Relaxed surfaces of HgTe3In4 (P-43m)

Miller indices refer to the conventional cell with roughly a = 6.6 Å. A slab's termination, or an adsorbate's site, needn't be the most stable one. Unless it was free, the lattice is the bulk crystal's, which may come from another functional.

A (100) slab (2 Hg, 8 In and 6 Te atoms), relaxed in r2SCAN+rVV10 with the first 8 atoms held:
16
Lattice="6.6894 0 0 0 6.6894 0 0 0 26.1732" pbc="T T F"
Te 3.345 0 10.515
Te 0 3.345 10.515
In 5.144 1.545 12.314
In 1.545 5.144 12.314
Hg 0 0 13.859
Te 3.345 3.345 13.859
In 1.545 1.545 15.405
In 5.144 5.144 15.405
Te 3.345 3.345 7.067
Hg 0 0 8.006
In 1.81 1.81 8.697
In 4.88 4.88 8.697
Te 3.345 0 17.214
Te 0 3.345 17.214
In 5.502 1.187 19.044
In 1.187 5.502 19.044

A (110) slab (10 Hg, 40 In and 30 Te atoms), relaxed in r2SCAN+rVV10:
80
Lattice="9.4602 0 0 0 13.3787 0 0 0 37.9905" pbc="T T F"
In 4.73 8.09 7.07
Te 2.481 10.127 7.772
Te 6.979 10.127 7.772
In 4.73 10.99 9.292
Te 0 6.429 9.439
Te 0 12.884 9.627
Hg 4.73 2.161 9.671
Hg 4.73 6.915 9.825
In 2.279 8.068 9.76
In 7.181 8.068 9.76
In 4.73 12.885 11.422
In 2.009 0.465 11.453
In 7.452 0.465 11.453
In 4.73 4.721 11.456
Te 2.503 9.871 12.039
Te 6.957 9.871 12.039
In 0 11.173 12.046
In 0 5.291 12.17
Te 2.262 3.289 12.267
Te 7.198 3.289 12.267
Hg 0 13.302 13.775
Te 4.73 6.549 14.02
In 2.25 8.1 14.321
In 7.21 8.1 14.321
Te 4.73 0.022 14.447
Hg 0 6.676 14.501
In 2.124 1.472 14.636
In 7.336 1.472 14.636
In 0 11.904 16.17
In 0 5.025 16.6
Te 2.357 10.056 16.555
Te 7.103 10.056 16.555
In 4.73 5.193 16.654
Te 2.368 3.269 16.864
Te 7.092 3.269 16.864
In 4.73 11.747 16.906
In 2.506 8.146 18.788
In 6.955 8.146 18.788
Hg 4.73 6.656 18.933
Te 0 13.302 18.862
Te 0 6.613 19.128
Hg 4.73 13.345 19.058
In 2.506 1.456 19.203
In 6.955 1.456 19.203
In 4.73 5.058 21.084
Te 2.368 9.958 21.127
Te 7.092 9.958 21.127
In 4.73 11.883 21.336
Te 2.357 3.367 21.435
Te 7.103 3.367 21.435
In 0 11.715 21.391
In 0 5.214 21.821
In 2.124 8.161 23.354
In 7.336 8.161 23.354
Te 4.73 6.711 23.543
Hg 0 13.366 23.489
In 2.25 1.411 23.67
In 7.21 1.411 23.67
Te 4.73 13.239 23.971
Hg 0 6.613 24.215
Te 2.262 9.979 25.723
Te 7.198 9.979 25.723
In 0 11.98 25.82
In 0 4.483 25.945
Te 2.503 3.181 25.951
Te 6.957 3.181 25.951
In 2.009 7.155 26.538
In 7.452 7.155 26.538
In 4.73 11.41 26.534
In 4.73 6.196 26.569
Hg 4.73 0.226 28.166
In 2.279 1.379 28.23
In 7.181 1.379 28.23
Hg 4.73 8.851 28.32
Te 0 6.194 28.364
Te 0 13.119 28.552
In 4.73 4.301 28.699
Te 2.481 3.438 30.219
Te 6.979 3.438 30.219
In 4.73 1.4 30.92
